Relaxed surfaces of CaGa2O4 (Fd-3m)

Miller indices refer to the conventional cell with roughly a = 8.7 Å. A slab's termination, or an adsorbate's site, needn't be the most stable one. Unless it was free, the lattice is the bulk crystal's, which may come from another functional.

A (100) slab (12 Ca, 24 Ga and 48 O atoms), relaxed in r2SCAN with the first 28 atoms held:
84
Lattice="6.1436 0 0 0 12.2871 0 0 0 27.1274" pbc="T T F"
Ca 1.536 3.072 11.854
Ca 1.536 9.215 11.854
O 4.608 1.308 12.779
O 4.608 4.835 12.779
O 4.608 7.452 12.779
O 4.608 10.979 12.779
Ga 0 0 12.94
Ga 3.072 0 12.94
Ga 0 6.144 12.94
Ga 3.072 6.144 12.94
O 1.536 1.308 13.101
O 1.536 4.835 13.101
O 1.536 7.452 13.101
O 1.536 10.979 13.101
Ca 4.608 3.072 14.026
Ca 4.608 9.215 14.026
O 0.228 0 14.951
O 2.844 0 14.951
O 0.228 6.144 14.951
O 2.844 6.144 14.951
Ga 1.536 1.536 15.112
Ga 1.536 4.608 15.112
Ga 1.536 7.679 15.112
Ga 1.536 10.751 15.112
O 0.228 3.072 15.273
O 2.844 3.072 15.273
O 0.228 9.215 15.273
O 2.844 9.215 15.273
Ca 4.609 0.202 7.386
Ca 4.607 6.346 7.386
O 0.021 1.455 8.093
O 3.052 1.455 8.093
O 0.02 7.598 8.093
O 3.051 7.598 8.093
O 4.608 4.216 8.222
O 4.607 10.359 8.222
O 1.536 4.183 8.411
O 1.536 10.327 8.411
Ga 3.079 3.174 8.606
Ga 6.137 3.174 8.606
Ga 3.078 9.318 8.606
Ga 6.136 9.318 8.606
Ca 1.536 0.187 9.269
Ca 1.536 6.33 9.269
O 3.366 3.051 10.519
O 5.849 3.051 10.519
O 3.366 9.195 10.519
O 5.849 9.195 10.519
O 3.287 6.128 10.809
O 5.929 6.128 10.809
O 3.286 12.272 10.809
O 5.929 12.272 10.809
Ga 4.607 1.477 10.887
Ga 4.608 4.642 10.885
Ga 4.608 7.62 10.887
Ga 4.608 10.786 10.885
Ca 4.608 0 16.27
Ca 4.608 6.143 16.27
O 1.536 1.712 17.103
O 1.536 4.432 17.103
O 1.536 7.855 17.103
O 1.536 10.575 17.103
O 4.608 1.812 17.33
O 4.608 4.331 17.33
O 4.608 7.956 17.33
O 4.608 10.474 17.33
Ga 0.04 3.072 17.351
Ga 3.032 3.072 17.351
Ga 0.04 9.215 17.351
Ga 3.032 9.215 17.351
Ca 1.536 0 18.629
Ca 1.536 6.143 18.629
Ga 4.608 1.532 19.28
O 3.319 3.072 19.291
O 5.896 3.072 19.291
Ga 4.608 4.611 19.28
Ga 4.608 7.675 19.28
O 3.319 9.215 19.291
O 5.896 9.215 19.291
Ga 4.608 10.755 19.28
O 3.445 0 19.521
O 5.77 0 19.521
O 3.445 6.143 19.521
O 5.77 6.143 19.521
